Relaxed structures: P-3m1 BaMg2Bi2(0001) on Fm-3m HfO2(111)

4 cells of BaMg2Bi2(0001) on 7 of HfO2(111), with [2-1-10] along [2-31]; the film is strained by −3.0% and −3.0% in the plane and +2.2% along its normal. The learned potential PET-MAD placed the film on the substrate, for up to three pairs of terminations. DFT then relaxed up to 6 Å on each side of the interface, with the rest of the substrate held and the rest of the film rigid, and the same atoms of each slab alone.

The interface (12 Ba, 24 Bi, 49 Hf, 24 Mg and 98 O atoms), relaxed in r2SCAN+rVV10:
207
Lattice="-1.7812 9.2553 0 -7.1247 -6.1702 0 0 0 57.6" pbc="T T F"
O -7.123 -4.114 6.586
O -5.342 -1.029 6.586
O -1.779 -1.029 6.586
O -7.123 2.056 6.586
O -3.56 2.056 6.586
O -5.342 5.142 6.586
O -1.779 5.141 6.586
Hf -5.346 -3.091 7.385
Hf -7.128 -0.006 7.385
Hf -3.565 -0.006 7.385
Hf -5.346 3.079 7.385
Hf -1.784 3.079 7.385
Hf -3.565 6.164 7.385
Hf -1.784 9.249 7.385
O -7.124 -2.058 8.117
O -3.561 -2.058 8.117
O -5.343 1.027 8.117
O -1.78 1.027 8.117
O -7.124 4.112 8.117
O -3.561 4.112 8.117
O -1.78 7.197 8.117
O -5.343 -3.087 9.519
O -7.125 -0.002 9.519
O -3.562 -0.002 9.519
O -5.343 3.083 9.519
O -1.781 3.083 9.519
O -3.562 6.168 9.519
O -1.781 9.254 9.519
Hf -7.131 -2.059 10.261
Hf -3.568 -2.059 10.261
Hf -5.35 1.026 10.261
Hf -1.787 1.026 10.261
Hf -7.131 4.111 10.261
Hf -3.568 4.111 10.261
Hf -1.787 7.197 10.261
O -7.125 -4.115 10.989
O -5.344 -1.03 10.989
O -1.781 -1.03 10.989
O -7.125 2.055 10.989
O -3.563 2.055 10.989
O -5.344 5.14 10.989
O -1.782 5.14 10.989
O -7.125 -2.057 12.456
O -3.562 -2.057 12.456
O -5.343 1.028 12.456
O -1.781 1.028 12.456
O -7.125 4.114 12.456
O -3.562 4.114 12.456
O -1.781 7.199 12.456
Hf -7.125 -4.114 13.183
Hf -5.343 -1.028 13.183
Hf -1.781 -1.028 13.183
Hf -7.125 2.057 13.183
Hf -3.562 2.057 13.183
Hf -5.343 5.142 13.183
Hf -1.781 5.142 13.183
O -5.343 -3.085 13.91
O -7.125 0 13.91
O -3.562 0 13.91
O 0 0 13.91
O -5.343 3.085 13.91
O -1.781 3.085 13.91
O -3.562 6.17 13.91
O -7.125 -4.114 15.365
O -5.343 -1.028 15.365
O -1.781 -1.028 15.365
O -7.125 2.057 15.365
O -3.562 2.057 15.365
O -5.343 5.142 15.365
O -1.781 5.142 15.365
Hf -5.343 -3.085 16.092
Hf -7.125 0 16.092
Hf -3.562 0 16.092
Hf 0 0 16.092
Hf -5.343 3.085 16.092
Hf -1.781 3.085 16.092
Hf -3.562 6.17 16.092
O -7.125 -2.057 16.819
O -3.562 -2.057 16.819
O -5.343 1.028 16.819
O -1.781 1.028 16.819
O -7.125 4.114 16.819
O -3.562 4.114 16.819
O -1.781 7.199 16.819
O -5.343 -3.085 18.273
O -7.125 0 18.273
O -3.562 0 18.273
O 0 0 18.273
O -5.343 3.085 18.273
O -1.781 3.085 18.273
O -3.562 6.17 18.273
Hf -7.125 -2.057 19
Hf -3.562 -2.057 19
Hf -5.343 1.028 19
Hf -1.781 1.028 19
Hf -7.125 4.114 19
Hf -3.562 4.114 19
Hf -1.781 7.199 19
O -7.125 -4.114 19.728
O -5.343 -1.028 19.728
O -1.781 -1.028 19.728
O -7.125 2.057 19.728
O -3.562 2.057 19.728
O -5.343 5.142 19.728
O -1.781 5.142 19.728
O -1.732 1.009 21.139
O -3.611 -2 21.242
O -5.361 0.909 21.151
O -7.173 4.192 21.224
O -3.478 4.165 21.175
O -1.807 7.179 21.174
O -7.13 -2.051 21.333
Hf -3.571 2.051 21.818
Hf -1.799 -1.022 21.877
Hf -1.797 5.199 21.888
Hf -7.15 -4.134 21.976
Hf -5.313 -0.991 21.978
Hf -7.072 2.112 21.969
Hf -5.33 5.052 22.015
O -5.281 3.006 22.315
O -3.605 6.203 22.647
O -3.532 0.153 22.722
O -8.889 3.049 22.65
O -5.303 -3.121 22.845
O -7.164 0.149 22.758
O -1.913 2.909 22.751
O -1.788 -0.981 23.975
O -1.83 5.023 23.973
O -5.302 -0.858 24.131
O -5.096 4.74 24.092
O -7.242 -4.182 24.207
O -6.963 2.419 24.177
O -3.614 2.036 24.71
Hf -3.565 6.111 24.745
Hf -7.138 0.05 24.842
Hf -1.807 3.194 24.846
Hf -1.819 9.181 24.766
Hf -5.427 -2.967 24.895
Hf -3.425 -0.093 24.881
O -3.517 -2.221 25.333
O -1.778 7.171 25.332
O -7.134 -1.953 25.515
Hf -5.362 3.131 25.475
O -3.289 4.356 25.927
O -7.051 4.503 25.925
O -1.7 0.374 25.96
O -5.828 1.106 25.987
Mg -5.407 -4.057 27.867
Mg -1.741 -0.289 27.861
Mg -6.11 0.819 27.939
Mg -2.74 4.356 27.866
Bi -4.385 -1.318 28.44
Bi -0.958 2.27 28.711
Bi -5.253 3.394 28.719
Bi -1.736 6.832 28.73
Ba -4.397 6.139 30.947
Ba -7.059 -1.489 30.969
Ba -3.501 1.449 30.986
Ba -8.01 3.123 30.992
Bi -5.293 -3.603 33.216
Bi -1.731 -0.518 33.216
Bi -6.184 1.025 33.216
Bi -2.622 4.11 33.216
Mg -4.403 -1.032 34.199
Mg -0.841 2.054 34.199
Mg -5.294 3.596 34.199
Mg -1.732 6.681 34.199
Mg -5.292 -3.602 36.178
Mg -1.73 -0.517 36.178
Mg -6.182 1.025 36.178
Mg -2.62 4.111 36.178
Bi -4.402 -1.031 37.163
Bi -0.839 2.054 37.163
Bi -5.292 3.596 37.163
Bi -1.73 6.682 37.163
Ba -7.074 -1.545 39.406
Ba -3.511 1.54 39.406
Ba -7.965 3.083 39.406
Ba -4.402 6.168 39.406
Bi -5.293 -3.603 41.647
Bi -1.731 -0.518 41.647
Bi -6.184 1.025 41.647
Bi -2.622 4.11 41.647
Mg -4.403 -1.032 42.63
Mg -0.841 2.054 42.63
Mg -5.294 3.596 42.63
Mg -1.732 6.681 42.63
Mg -5.292 -3.602 44.61
Mg -1.73 -0.517 44.61
Mg -6.182 1.025 44.61
Mg -2.62 4.111 44.61
Bi -4.402 -1.031 45.594
Bi -0.839 2.054 45.594
Bi -5.292 3.596 45.594
Bi -1.73 6.682 45.594
Ba -7.071 -1.543 47.853
Ba -3.509 1.542 47.853
Ba -7.961 3.084 47.853
Ba -4.399 6.169 47.853
Bi -5.292 -3.606 50.197
Bi -1.73 -0.521 50.197
Bi -6.183 1.022 50.197
Bi -2.621 4.107 50.197
Mg -4.404 -1.032 50.854
Mg -0.842 2.053 50.854
Mg -5.295 3.595 50.854
Mg -1.732 6.68 50.854

The strained slab of P-3m1 BaMg2Bi2(0001) alone (12 Ba, 24 Bi and 24 Mg atoms), relaxed in r2SCAN+rVV10:
60
Lattice="-1.7812 9.2553 0 -7.1247 -6.1702 0 0 0 36" pbc="T T F"
Mg -5.24 -3.624 6.551
Mg -1.678 -0.539 6.551
Mg -6.131 1.004 6.551
Mg -2.568 4.089 6.551
Bi -4.347 -1.055 7.208
Bi -0.785 2.031 7.208
Bi -5.238 3.573 7.208
Bi -1.676 6.658 7.208
Ba -7.018 -1.569 9.554
Ba -3.456 1.516 9.554
Ba -7.909 3.059 9.554
Ba -4.346 6.144 9.554
Bi -5.234 -3.625 11.81
Bi -1.672 -0.54 11.81
Bi -6.125 1.003 11.81
Bi -2.562 4.088 11.81
Mg -4.344 -1.054 12.793
Mg -0.782 2.031 12.793
Mg -5.235 3.574 12.793
Mg -1.672 6.659 12.793
Mg -5.232 -3.624 14.773
Mg -1.67 -0.539 14.773
Mg -6.123 1.003 14.773
Mg -2.561 4.089 14.773
Bi -4.342 -1.053 15.758
Bi -0.78 2.032 15.758
Bi -5.233 3.574 15.758
Bi -1.671 6.659 15.758
Ba -7.015 -1.567 18
Ba -3.452 1.518 18
Ba -7.905 3.061 18
Ba -4.343 6.146 18
Bi -5.234 -3.625 20.242
Bi -1.672 -0.54 20.242
Bi -6.125 1.003 20.242
Bi -2.562 4.088 20.242
Mg -4.344 -1.054 21.225
Mg -0.782 2.031 21.225
Mg -5.235 3.574 21.225
Mg -1.672 6.659 21.225
Mg -5.232 -3.624 23.204
Mg -1.67 -0.539 23.204
Mg -6.123 1.003 23.204
Mg -2.561 4.089 23.204
Bi -4.342 -1.053 24.189
Bi -0.78 2.032 24.189
Bi -5.233 3.574 24.189
Bi -1.671 6.659 24.189
Ba -7.011 -1.565 26.447
Ba -3.449 1.52 26.447
Ba -7.902 3.062 26.447
Ba -4.34 6.147 26.447
Bi -5.233 -3.628 28.791
Bi -1.671 -0.543 28.791
Bi -6.124 0.999 28.791
Bi -2.561 4.084 28.791
Mg -4.345 -1.054 29.449
Mg -0.783 2.031 29.449
Mg -5.236 3.573 29.449
Mg -1.673 6.658 29.449
